Relaxed surfaces of ZrSnBa (P4/nmm)

Miller indices refer to the conventional cell with roughly a = 4.5 Å, c = 9.1 Å. A slab's termination, or an adsorbate's site, needn't be the most stable one. Unless it was free, the lattice is the bulk crystal's, which may come from another functional.

A (001) slab (4 Ba, 4 Sn and 4 Zr atoms), relaxed in r2SCAN+rVV10:
12
Lattice="4.7045 0 0 0 4.7045 0 0 0 31.0028" pbc="T T F"
Ba 1.176 1.176 7.833
Sn 3.528 3.528 9.081
Zr 3.528 1.176 10.992
Zr 1.176 3.528 10.992
Sn 1.176 1.176 12.947
Ba 3.528 3.528 14.116
Ba 1.176 1.176 16.887
Sn 3.528 3.528 18.056
Zr 3.528 1.176 20.011
Zr 1.176 3.528 20.011
Sn 1.176 1.176 21.921
Ba 3.528 3.528 23.17
